Relaxed surfaces of ScPd2Sn2 (Pmmn)

Miller indices refer to the conventional cell with roughly a = 4.6 Å, b = 4.7 Å, c = 9.5 Å. A slab's termination, or an adsorbate's site, needn't be the most stable one. Unless it was free, the lattice is the bulk crystal's, which may come from another functional.

A (102) slab (16 Pd, 8 Sc and 16 Sn atoms), relaxed in r2SCAN:
40
Lattice="4.6861 0 0 0 13.1572 0 0 0 27.4143" pbc="T T F"
Sc 1.172 0.28 7.83
Sn 3.515 3.988 7.92
Pd 1.172 10.684 8.29
Pd 3.515 1.383 8.576
Sn 1.172 7.927 8.553
Sn 3.515 11.813 8.921
Pd 1.172 5.28 9.064
Pd 3.515 9.123 9.361
Sn 1.172 2.655 9.606
Sc 3.515 6.384 9.967
Sc 1.172 10.208 10.78
Sn 3.515 0.877 11.275
Pd 1.172 7.482 11.415
Sn 1.172 4.787 11.81
Pd 3.515 11.342 11.764
Pd 1.172 2.088 12.341
Sn 3.515 8.653 12.276
Pd 3.515 5.934 12.757
Sn 1.172 12.51 12.9
Sc 3.515 3.183 13.324
Sc 1.172 7.048 14.09
Sn 3.515 10.879 14.514
Pd 1.172 4.297 14.657
Sn 1.172 1.578 15.138
Pd 3.515 8.143 15.074
Sn 3.515 5.444 15.604
Pd 1.172 12.047 15.65
Pd 3.515 2.749 15.999
Sn 1.172 9.355 16.139
Sc 3.515 0.024 16.634
Sc 1.172 3.848 17.447
Sn 3.515 7.576 17.809
Pd 1.172 1.109 18.053
Pd 3.515 4.952 18.35
Sn 1.172 11.575 18.493
Pd 1.172 8.848 18.838
Sn 3.515 2.304 18.861
Pd 3.515 12.705 19.125
Sn 1.172 6.243 19.494
Sc 3.515 9.952 19.584

A (012) slab (16 Pd, 8 Sc and 16 Sn atoms), relaxed in r2SCAN:
40
Lattice="4.6001 0 0 0 13.278 0 0 0 27.6257" pbc="T T F"
Sn 3.45 1.532 7.628
Sn 1.15 10.768 7.971
Pd 3.45 4.185 8.326
Pd 1.15 0.34 8.528
Sc 3.45 7.016 8.669
Sc 1.15 3.053 9.07
Pd 3.45 9.716 9.147
Pd 1.15 5.838 9.545
Sn 3.45 12.474 9.576
Sn 1.15 8.567 10.183
Sn 3.45 4.734 10.903
Sn 1.15 0.809 11.272
Pd 3.45 7.423 11.484
Pd 1.15 3.573 11.847
Sc 3.45 10.258 11.797
Pd 3.45 12.946 12.38
Sc 1.15 6.292 12.472
Pd 1.15 9.102 12.913
Sn 3.45 2.453 12.987
Sn 1.15 11.83 13.459
Sn 3.45 8.016 14.166
Sn 1.15 4.114 14.639
Pd 3.45 10.744 14.713
Sc 3.45 0.275 15.154
Pd 1.15 6.899 15.246
Pd 3.45 2.994 15.778
Sc 1.15 9.588 15.828
Pd 1.15 12.422 16.142
Sn 3.45 5.759 16.354
Sn 1.15 1.833 16.723
Sn 3.45 11.279 17.443
Sn 1.15 7.371 18.05
Pd 3.45 0.729 18.081
Pd 1.15 10.13 18.478
Sc 3.45 3.515 18.556
Sc 1.15 12.83 18.957
Pd 3.45 6.228 19.097
Pd 1.15 2.382 19.3
Sn 3.45 9.077 19.655
Sn 1.15 5.036 19.997

A (103) slab (16 Pd, 8 Sc and 16 Sn atoms), relaxed in r2SCAN:
40
Lattice="4.6861 0 0 0 16.7007 0 0 0 23.9664" pbc="T T F"
Sn 1.172 1.653 7.443
Sn 1.172 7.117 7.505
Pd 1.172 4.404 7.572
Pd 1.172 9.904 7.82
Sc 1.172 12.724 7.853
Sn 3.515 16.465 8.4
Pd 3.515 8.134 8.533
Sc 3.515 5.32 8.596
Sn 3.515 10.919 8.614
Pd 3.515 13.729 8.762
Pd 1.172 0.664 10.012
Sn 1.172 3.416 10.067
Sn 1.172 14.697 10.073
Sc 1.172 8.961 10.161
Pd 1.172 6.176 10.318
Sc 3.515 1.551 11.14
Pd 3.515 4.377 11.195
Sn 3.515 7.15 11.298
Pd 3.515 9.909 11.309
Sn 3.515 12.642 11.317
Sn 1.172 10.853 12.65
Pd 1.172 13.585 12.658
Sn 1.172 16.344 12.668
Pd 1.172 2.416 12.771
Sc 1.172 5.242 12.826
Pd 3.515 0.617 13.649
Sc 3.515 14.534 13.805
Sn 3.515 3.378 13.9
Sn 3.515 8.797 13.893
Pd 3.515 6.129 13.955
Pd 1.172 9.765 15.205
Sc 1.172 1.473 15.371
Sn 1.172 12.575 15.352
Pd 1.172 15.36 15.434
Sn 1.172 7.029 15.567
Sc 3.515 10.771 16.113
Pd 3.515 13.59 16.146
Pd 3.515 2.389 16.394
Sn 3.515 5.14 16.523
Sn 3.515 16.377 16.461
